Relaxed structures from a DFT study of Ti(cyclo[CCHCHCHCH])(N(CH3)2)3 adsorbed on Al-terminated Al3Ti(110)

They can include metastable forms and reference structures, such as a clean host or a free molecule. Learned potentials proposed many of the starting structures, and made any amorphous part.

A slab (Al88C11H22N3Ti25), relaxed in rev-vdW-DF2 with the first 64 atoms held:
149
Lattice="13.8447 0 0 -3.1364 13.4847 0 0 0 27.5" pbc="T T F"
Al 2.4 0.843 6
Al 9.322 0.843 6
Al 0.277 2.528 6
Al 7.2 2.528 6
Al 5.077 4.214 6
Al 11.999 4.214 6
Al 2.954 5.9 6
Al 9.877 5.9 6
Al 0.832 7.585 6
Al 7.754 7.585 6
Al -1.291 9.271 6
Al 5.631 9.271 6
Al 3.509 10.956 6
Al 10.431 10.956 6
Al 1.386 12.642 6
Al 8.309 12.642 6
Al 0 0 7.355
Ti 6.922 0 7.355
Al 4.8 1.686 7.355
Ti 11.722 1.686 7.355
Ti 2.677 3.371 7.355
Al 9.599 3.371 7.355
Al 0.554 5.057 7.355
Ti 7.477 5.057 7.355
Ti -1.568 6.742 7.355
Al 5.354 6.742 7.355
Ti 3.232 8.428 7.355
Al 10.154 8.428 7.355
Al 1.109 10.114 7.355
Ti 8.031 10.114 7.355
Ti -1.014 11.799 7.355
Al 5.909 11.799 7.355
Al 2.4 0.843 8.71
Al 9.322 0.843 8.71
Al 0.277 2.528 8.71
Al 7.2 2.528 8.71
Al 5.077 4.214 8.71
Al 11.999 4.214 8.71
Al 2.954 5.9 8.71
Al 9.877 5.9 8.71
Al 0.832 7.585 8.71
Al 7.754 7.585 8.71
Al -1.291 9.271 8.71
Al 5.631 9.271 8.71
Al 3.509 10.956 8.71
Al 10.431 10.956 8.71
Al 1.386 12.642 8.71
Al 8.309 12.642 8.71
Ti 0 0 10.066
Al 6.922 0 10.066
Ti 4.8 1.686 10.066
Al 11.722 1.686 10.066
Al 2.677 3.371 10.066
Ti 9.599 3.371 10.066
Ti 0.554 5.057 10.066
Al 7.477 5.057 10.066
Al -1.568 6.742 10.066
Ti 5.354 6.742 10.066
Al 3.232 8.428 10.066
Ti 10.154 8.428 10.066
Ti 1.109 10.114 10.066
Al 8.031 10.114 10.066
Al -1.014 11.799 10.066
Ti 5.909 11.799 10.066
Al 2.405 0.847 11.411
Al 9.329 0.852 11.356
Al 0.282 2.525 11.412
Al 7.214 2.541 11.443
Al 5.085 4.231 11.443
Al 11.991 4.209 11.396
Al 2.961 5.908 11.357
Al 9.87 5.884 11.411
Al 0.827 7.589 11.413
Al 7.74 7.575 11.409
Al -1.292 9.273 11.413
Al 5.628 9.262 11.395
Al 3.504 10.96 11.412
Al 10.433 10.956 11.413
Al 1.389 12.648 11.412
Al 8.313 12.639 11.413
Ti 6.942 0.008 12.758
Ti 11.737 1.678 12.77
Ti 2.68 3.392 12.758
Ti -1.56 6.736 12.755
Ti 3.22 8.442 12.77
Ti 8.022 10.121 12.754
Ti -1.01 11.804 12.779
Al 0.54 5.046 12.93
Ti 7.463 5.041 12.928
Al 5.9 11.784 12.929
Al 4.847 1.745 13.033
Al 9.6 3.361 12.978
Al 5.341 6.74 12.978
Al 10.137 8.408 12.976
Al 1.102 10.119 12.963
Al -3.13 13.48 12.963
Al 9.375 0.77 13.942
Al 2.871 5.933 13.944
Al 2.407 0.85 14.046
Al 12.046 4.204 14.023
Al 5.609 9.316 14.021
Al 1.391 12.652 14.048
Al 0.301 2.521 14.057
Al 9.961 5.907 14.108
Al 0.796 7.599 14.057
Al 7.738 7.671 14.104
Al -1.299 9.273 14.059
Al 10.435 10.949 14.059
Al 3.495 10.979 14.057
Al 8.33 12.611 14.057
Al 7.258 2.454 14.245
Al 4.992 4.251 14.246
C 8.014 5.73 16.187
N 7.5 2.271 16.291
H 9.519 2.95 16.279
N 4.758 4.421 16.29
C 9.457 5.731 16.325
H 4.883 6.549 16.298
C 7.64 7.125 16.312
H 7.19 0.173 16.395
H 2.813 3.576 16.386
H 5.709 1.134 16.512
H 4.125 2.395 16.491
H 10.067 4.842 16.485
H 6.621 7.485 16.453
H 9.332 1.21 16.561
Ti 6.766 4.156 16.614
H 3.256 5.906 16.587
C 9.909 7.055 16.611
C 8.8 7.907 16.604
C 6.765 1.104 16.814
C 8.889 2.203 16.78
C 3.822 3.404 16.803
C 4.333 5.739 16.795
H 10.946 7.352 16.765
H 8.817 8.987 16.751
H 6.834 1.056 17.915
H 8.925 2.361 17.874
H 3.758 3.446 17.904
H 4.483 5.806 17.888
N 6.871 4.298 18.539
H 8.159 5.97 18.7
H 5.586 2.632 18.843
C 7.615 5.262 19.335
C 6.158 3.377 19.411
H 8.345 4.75 19.994
H 6.934 5.837 19.995
H 6.859 2.829 20.074
H 5.447 3.916 20.07

A slab (Al88C11H22N3Ti25), relaxed in rev-vdW-DF2 with the first 64 atoms held:
149
Lattice="13.8447 0 0 -3.1364 13.4847 0 0 0 27.5" pbc="T T F"
Al 2.4 0.843 6
Al 9.322 0.843 6
Al 0.277 2.528 6
Al 7.2 2.528 6
Al 5.077 4.214 6
Al 11.999 4.214 6
Al 2.954 5.9 6
Al 9.877 5.9 6
Al 0.832 7.585 6
Al 7.754 7.585 6
Al -1.291 9.271 6
Al 5.631 9.271 6
Al 3.509 10.956 6
Al 10.431 10.956 6
Al 1.386 12.642 6
Al 8.309 12.642 6
Al 0 0 7.355
Ti 6.922 0 7.355
Al 4.8 1.686 7.355
Ti 11.722 1.686 7.355
Ti 2.677 3.371 7.355
Al 9.599 3.371 7.355
Al 0.554 5.057 7.355
Ti 7.477 5.057 7.355
Ti -1.568 6.742 7.355
Al 5.354 6.742 7.355
Ti 3.232 8.428 7.355
Al 10.154 8.428 7.355
Al 1.109 10.114 7.355
Ti 8.031 10.114 7.355
Ti -1.014 11.799 7.355
Al 5.909 11.799 7.355
Al 2.4 0.843 8.71
Al 9.322 0.843 8.71
Al 0.277 2.528 8.71
Al 7.2 2.528 8.71
Al 5.077 4.214 8.71
Al 11.999 4.214 8.71
Al 2.954 5.9 8.71
Al 9.877 5.9 8.71
Al 0.832 7.585 8.71
Al 7.754 7.585 8.71
Al -1.291 9.271 8.71
Al 5.631 9.271 8.71
Al 3.509 10.956 8.71
Al 10.431 10.956 8.71
Al 1.386 12.642 8.71
Al 8.309 12.642 8.71
Ti 0 0 10.066
Al 6.922 0 10.066
Ti 4.8 1.686 10.066
Al 11.722 1.686 10.066
Al 2.677 3.371 10.066
Ti 9.599 3.371 10.066
Ti 0.554 5.057 10.066
Al 7.477 5.057 10.066
Al -1.568 6.742 10.066
Ti 5.354 6.742 10.066
Al 3.232 8.428 10.066
Ti 10.154 8.428 10.066
Ti 1.109 10.114 10.066
Al 8.031 10.114 10.066
Al -1.014 11.799 10.066
Ti 5.909 11.799 10.066
Al 9.332 0.84 11.369
Al 2.406 0.85 11.41
Al 0.277 2.527 11.416
Al 7.208 2.527 11.44
Al 11.997 4.213 11.414
Al 2.946 5.903 11.361
Al 9.873 5.898 11.418
Al 0.825 7.587 11.414
Al 7.754 7.582 11.407
Al -1.293 9.272 11.414
Al 5.631 9.263 11.415
Al 3.509 10.955 11.413
Al 10.433 10.956 11.415
Al 1.391 12.644 11.4
Al 8.311 12.638 11.416
Al 5.071 4.223 11.451
Ti 3.802 13.476 12.747
Ti 11.727 1.682 12.777
Ti 2.672 3.388 12.773
Ti 7.468 5.057 12.761
Ti 12.266 6.742 12.784
Ti 3.224 8.43 12.774
Ti 8.033 10.109 12.78
Ti -1.006 11.809 12.782
Al 9.586 3.359 12.95
Al 0.005 0.001 12.965
Al 4.862 1.757 13.027
Al 0.529 5.05 12.955
Al 5.335 6.708 12.986
Al 10.154 8.43 12.965
Al 1.107 10.116 12.962
Al 5.907 11.779 12.957
Al 9.351 0.812 13.99
Al 2.41 0.862 14.042
Al 2.909 5.911 13.956
Al 7.751 7.58 14.04
Al 1.403 12.659 14.026
Al 0.281 2.533 14.064
Al 11.99 4.213 14.066
Al 9.854 5.892 14.065
Al 0.813 7.593 14.057
Al -1.293 9.279 14.062
Al 5.63 9.266 14.06
Al 3.508 10.96 14.058
Al 10.438 10.958 14.062
Al 8.322 12.63 14.06
Al 7.254 2.593 14.223
Al 5.03 4.214 14.344
H 5.613 6.479 16.138
H 6.545 0.207 16.202
C 7.396 2.262 16.192
H 6.967 5.34 16.272
N 5.028 4.439 16.4
H 3.49 5.93 16.426
H 2.897 4.255 16.507
C 5.965 5.566 16.658
C 6.987 1.024 16.771
C 3.699 4.923 16.846
H 2.372 1.715 16.937
H 0.477 13.025 16.892
H 8.336 4.035 17.207
C 7.918 3.032 17.285
H 2.091 12.921 17.644
Ti 5.623 2.74 17.716
H 6.02 5.806 17.733
C 1.103 13.381 17.735
N 4.306 1.347 17.752
C 2.947 1.877 17.871
H 3.668 5.028 17.947
H 2.943 2.951 18.091
C 7.225 1.039 18.169
C 7.822 2.285 18.485
H 2.405 1.372 18.693
H 0.63 13.01 18.665
H 6.989 0.251 18.883
H 7.031 4.907 19.285
H 8.133 2.606 19.477
N 5.374 3.585 19.453
C 6.281 4.575 20.014
H 3.852 2.286 20.156
H 5.723 5.47 20.354
C 4.509 3.085 20.511
H 3.88 3.897 20.927
H 6.818 4.173 20.897
H 5.11 2.682 21.352

A slab (Al88C11H22N3Ti25), relaxed in rev-vdW-DF2 with the first 64 atoms held:
149
Lattice="13.8447 0 0 -3.1364 13.4847 0 0 0 27.5" pbc="T T F"
Al 2.4 0.843 6
Al 9.322 0.843 6
Al 0.277 2.528 6
Al 7.2 2.528 6
Al 5.077 4.214 6
Al 11.999 4.214 6
Al 2.954 5.9 6
Al 9.877 5.9 6
Al 0.832 7.585 6
Al 7.754 7.585 6
Al -1.291 9.271 6
Al 5.631 9.271 6
Al 3.509 10.956 6
Al 10.431 10.956 6
Al 1.386 12.642 6
Al 8.309 12.642 6
Al 0 0 7.355
Ti 6.922 0 7.355
Al 4.8 1.686 7.355
Ti 11.722 1.686 7.355
Ti 2.677 3.371 7.355
Al 9.599 3.371 7.355
Al 0.554 5.057 7.355
Ti 7.477 5.057 7.355
Ti -1.568 6.742 7.355
Al 5.354 6.742 7.355
Ti 3.232 8.428 7.355
Al 10.154 8.428 7.355
Al 1.109 10.114 7.355
Ti 8.031 10.114 7.355
Ti -1.014 11.799 7.355
Al 5.909 11.799 7.355
Al 2.4 0.843 8.71
Al 9.322 0.843 8.71
Al 0.277 2.528 8.71
Al 7.2 2.528 8.71
Al 5.077 4.214 8.71
Al 11.999 4.214 8.71
Al 2.954 5.9 8.71
Al 9.877 5.9 8.71
Al 0.832 7.585 8.71
Al 7.754 7.585 8.71
Al -1.291 9.271 8.71
Al 5.631 9.271 8.71
Al 3.509 10.956 8.71
Al 10.431 10.956 8.71
Al 1.386 12.642 8.71
Al 8.309 12.642 8.71
Ti 0 0 10.066
Al 6.922 0 10.066
Ti 4.8 1.686 10.066
Al 11.722 1.686 10.066
Al 2.677 3.371 10.066
Ti 9.599 3.371 10.066
Ti 0.554 5.057 10.066
Al 7.477 5.057 10.066
Al -1.568 6.742 10.066
Ti 5.354 6.742 10.066
Al 3.232 8.428 10.066
Ti 10.154 8.428 10.066
Ti 1.109 10.114 10.066
Al 8.031 10.114 10.066
Al -1.014 11.799 10.066
Ti 5.909 11.799 10.066
Al 2.393 0.839 11.368
Al 9.314 0.841 11.417
Al 0.274 2.532 11.41
Al 7.197 2.519 11.419
Al 5.081 4.203 11.415
Al 11.997 4.22 11.411
Al 2.964 5.891 11.396
Al 9.88 5.908 11.411
Al 0.844 7.587 11.401
Al 7.76 7.592 11.42
Al -1.278 9.28 11.396
Al 5.638 9.271 11.418
Al 3.514 10.955 11.381
Al 8.299 12.641 11.381
Al 10.431 10.961 11.455
Al 1.377 12.637 11.462
Ti -1.024 11.799 12.75
Ti 11.703 1.699 12.768
Ti 2.671 3.359 12.779
Ti 7.48 5.053 12.779
Ti -1.558 6.757 12.755
Ti 3.257 8.407 12.755
Ti 8.039 10.137 12.796
Ti 3.764 13.454 12.798
Al 1.127 10.095 12.9
Al 10.661 13.477 12.887
Al 4.765 1.626 13.028
Al 9.587 3.372 12.971
Al 0.553 5.062 12.981
Al 5.379 6.736 12.959
Al 10.185 8.494 13.039
Al 5.899 11.793 12.95
Al 2.326 0.813 13.961
Al 0.253 2.538 14.049
Al 2.997 5.877 14.027
Al 9.883 5.909 14.048
Al 3.527 10.934 13.999
Al 8.263 12.657 13.996
Al 9.294 0.845 14.063
Al 7.185 2.51 14.067
Al 5.088 4.2 14.059
Al 11.989 4.234 14.057
Al 0.89 7.548 14.125
Al 7.769 7.594 14.066
Al -1.267 9.287 14.096
Al 5.644 9.26 14.065
Al 10.523 11.119 14.282
Al 1.261 12.517 14.286
H 0.445 0.161 16.08
C -0.661 9.045 16.116
C 0.664 8.404 16.209
H 1.618 8.93 16.181
N 10.824 11.544 16.241
Ti -0.914 11.123 16.319
N 0.917 12.352 16.256
H 9.458 13.186 16.347
H 2.972 0.707 16.489
C -1.575 8.007 16.53
H 11.184 8.077 16.504
H 4.742 0.869 16.581
H 2.238 10.707 16.575
C 10.504 12.934 16.615
C 0.499 7.101 16.746
H 10.081 9.613 16.761
C 3.892 0.214 16.851
C -0.878 6.857 16.912
H 1.309 6.409 16.977
H 8.928 10.939 16.991
C 2.008 11.691 17.006
H 2.931 12.297 16.956
C 9.993 10.656 17.086
H -1.326 5.919 17.236
H 10.603 13.086 17.701
H 3.845 0.155 17.949
H 10.29 10.723 18.146
H 1.727 11.549 18.063
N -0.85 10.991 18.253
H -0.243 8.982 18.547
H -1.353 13.049 18.481
C -0.546 9.863 19.119
C -1.159 12.15 19.079
H -1.425 9.591 19.739
H -2.051 11.965 19.711
H 0.272 10.124 19.822
H -0.322 12.382 19.768

A slab (Al88C11H22N3Ti25), relaxed in rev-vdW-DF2 with the first 64 atoms held:
149
Lattice="13.8447 0 0 -3.1364 13.4847 0 0 0 27.5" pbc="T T F"
Al 2.4 0.843 6
Al 9.322 0.843 6
Al 0.277 2.528 6
Al 7.2 2.528 6
Al 5.077 4.214 6
Al 11.999 4.214 6
Al 2.954 5.9 6
Al 9.877 5.9 6
Al 0.832 7.585 6
Al 7.754 7.585 6
Al -1.291 9.271 6
Al 5.631 9.271 6
Al 3.509 10.956 6
Al 10.431 10.956 6
Al 1.386 12.642 6
Al 8.309 12.642 6
Al 0 0 7.355
Ti 6.922 0 7.355
Al 4.8 1.686 7.355
Ti 11.722 1.686 7.355
Ti 2.677 3.371 7.355
Al 9.599 3.371 7.355
Al 0.554 5.057 7.355
Ti 7.477 5.057 7.355
Ti -1.568 6.742 7.355
Al 5.354 6.742 7.355
Ti 3.232 8.428 7.355
Al 10.154 8.428 7.355
Al 1.109 10.114 7.355
Ti 8.031 10.114 7.355
Ti -1.014 11.799 7.355
Al 5.909 11.799 7.355
Al 2.4 0.843 8.71
Al 9.322 0.843 8.71
Al 0.277 2.528 8.71
Al 7.2 2.528 8.71
Al 5.077 4.214 8.71
Al 11.999 4.214 8.71
Al 2.954 5.9 8.71
Al 9.877 5.9 8.71
Al 0.832 7.585 8.71
Al 7.754 7.585 8.71
Al -1.291 9.271 8.71
Al 5.631 9.271 8.71
Al 3.509 10.956 8.71
Al 10.431 10.956 8.71
Al 1.386 12.642 8.71
Al 8.309 12.642 8.71
Ti 0 0 10.066
Al 6.922 0 10.066
Ti 4.8 1.686 10.066
Al 11.722 1.686 10.066
Al 2.677 3.371 10.066
Ti 9.599 3.371 10.066
Ti 0.554 5.057 10.066
Al 7.477 5.057 10.066
Al -1.568 6.742 10.066
Ti 5.354 6.742 10.066
Al 3.232 8.428 10.066
Ti 10.154 8.428 10.066
Ti 1.109 10.114 10.066
Al 8.031 10.114 10.066
Al -1.014 11.799 10.066
Ti 5.909 11.799 10.066
Al 2.409 0.85 11.418
Al 9.327 0.836 11.362
Al 0.279 2.528 11.414
Al 5.078 4.226 11.439
Al 11.997 4.212 11.415
Al 2.948 5.908 11.372
Al 9.874 5.896 11.41
Al 0.826 7.587 11.416
Al 7.755 7.582 11.398
Al -1.291 9.273 11.415
Al 5.63 9.264 11.413
Al 3.509 10.955 11.415
Al 10.433 10.957 11.414
Al 1.392 12.644 11.405
Al 8.312 12.637 11.413
Al 7.208 2.524 11.451
Ti 11.727 1.68 12.775
Ti 2.668 3.387 12.76
Ti 7.482 5.053 12.759
Ti 12.269 6.743 12.781
Ti 3.223 8.43 12.775
Ti 8.032 10.105 12.781
Ti -1.008 11.807 12.781
Ti 3.806 13.482 12.767
Al 5.334 6.713 12.937
Al 0.008 0.004 12.965
Al 4.872 1.762 13.03
Al 9.584 3.351 12.985
Al 0.531 5.051 12.953
Al 10.157 8.431 12.967
Al 1.106 10.117 12.963
Al 5.907 11.775 12.954
Al 9.335 0.807 13.956
Al 2.904 5.918 14
Al 9.864 5.891 14.043
Al 7.748 7.567 14.023
Al 1.394 12.655 14.035
Al 2.416 0.867 14.059
Al 0.285 2.534 14.065
Al 11.997 4.211 14.062
Al 0.812 7.596 14.061
Al -1.293 9.28 14.064
Al 5.629 9.264 14.059
Al 3.507 10.961 14.062
Al 10.436 10.959 14.063
Al 8.318 12.633 14.056
Al 5.063 4.242 14.222
Al 7.267 2.595 14.339
H 6.603 0.387 16.133
H 5.924 6.643 16.133
C 4.978 4.627 16.185
H 5.299 1.573 16.33
H 8.754 0.848 16.419
N 7.277 2.397 16.39
H 9.416 2.503 16.466
C 6.306 1.306 16.674
C 5.442 5.864 16.723
C 8.593 1.87 16.824
H 8.836 7.257 16.787
H 10.017 5.06 16.852
H 3.974 2.928 17.263
C 4.438 3.913 17.306
H 7.255 7.43 17.594
H 6.279 1.063 17.749
Ti 6.756 4.139 17.689
N 8.114 5.492 17.707
C 8.229 6.937 17.66
C 9.454 4.916 17.798
H 8.64 1.782 17.926
H 9.427 3.842 18.02
C 5.216 5.901 18.123
C 4.581 4.688 18.483
H 10.034 5.402 18.607
H 8.748 7.31 18.565
H 5.489 6.7 18.81
H 5.295 2.04 19.294
N 6.999 3.303 19.431
H 4.278 4.403 19.488
C 6.068 2.347 20.009
H 8.575 4.553 20.104
H 6.599 1.434 20.345
C 7.898 3.776 20.473
H 5.558 2.77 20.899
H 8.507 2.944 20.88
H 7.326 4.2 21.324
